Relaxed point defects in TiGe (Pnma)

Each is one defect in a periodic cell, named by the atoms that it adds and removes. Nearby atoms may have rearranged, and its site needn't be the most stable one. Unless it was free, the lattice is the bulk crystal's, which may come from another functional.

One interstitial O atom (Ge24OTi24), relaxed in r2SCAN with the lattice free:
49
Lattice="0.0004 11.1854 -0.0015 6.7162 7.458 -5.1212 -13.4677 -14.9142 -0.0445" pbc="T T T"
Ti -5.563 -2.808 -4.522
Ti -5.548 0.917 -4.539
Ti 1.159 4.506 -4.537
Ti -5.547 4.648 -4.531
Ti 1.171 8.377 -4.511
Ti 1.152 12.246 -4.533
Ge -3.723 -0.951 -4.377
Ge -3.725 2.785 -4.367
Ge -3.734 6.522 -4.364
Ge 2.969 6.489 -4.379
Ge 2.969 10.266 -4.364
Ge 3.204 13.964 -4.238
Ge -7.104 -0.897 -3.498
Ge -7.1 2.76 -3.531
Ge -0.323 6.493 -3.456
Ge -0.331 10.26 -3.46
Ti -8.957 -6.55 -3.354
Ge -7.083 -4.697 -3.445
Ti -8.898 -2.862 -3.312
Ti -2.202 0.899 -3.311
Ti -8.91 0.974 -3.304
Ti -2.198 4.675 -3.32
Ti -2.171 8.374 -3.317
Ge -0.447 2.787 -3.219
Ge -6.48 -6.664 -1.956
Ge -6.463 -2.682 -1.953
Ti -4.575 -4.674 -1.898
Ti -4.56 -0.941 -1.95
Ti -4.564 2.794 -1.941
Ti 2.144 2.782 -1.916
Ti 2.182 6.523 -1.922
Ti 2.173 10.237 -1.921
Ge -6.396 0.931 -1.826
Ge 0.325 0.897 -1.759
Ge 0.342 4.671 -1.764
Ge 0.338 8.382 -1.814
Ge -9.781 -10.272 -0.892
Ge -9.763 -6.531 -0.896
Ge -9.766 -2.802 -0.892
Ge -3.043 -2.828 -0.877
Ge -3.036 0.926 -0.874
Ge -3.035 4.667 -0.876
Ti -7.952 -8.409 -0.755
Ti -1.227 -0.958 -0.762
Ti -1.171 6.522 -0.755
Ti -7.913 -4.665 -0.688
Ti -7.939 -0.931 -0.75
Ti -1.214 2.796 -0.675
O -5.926 -4.679 -0.432
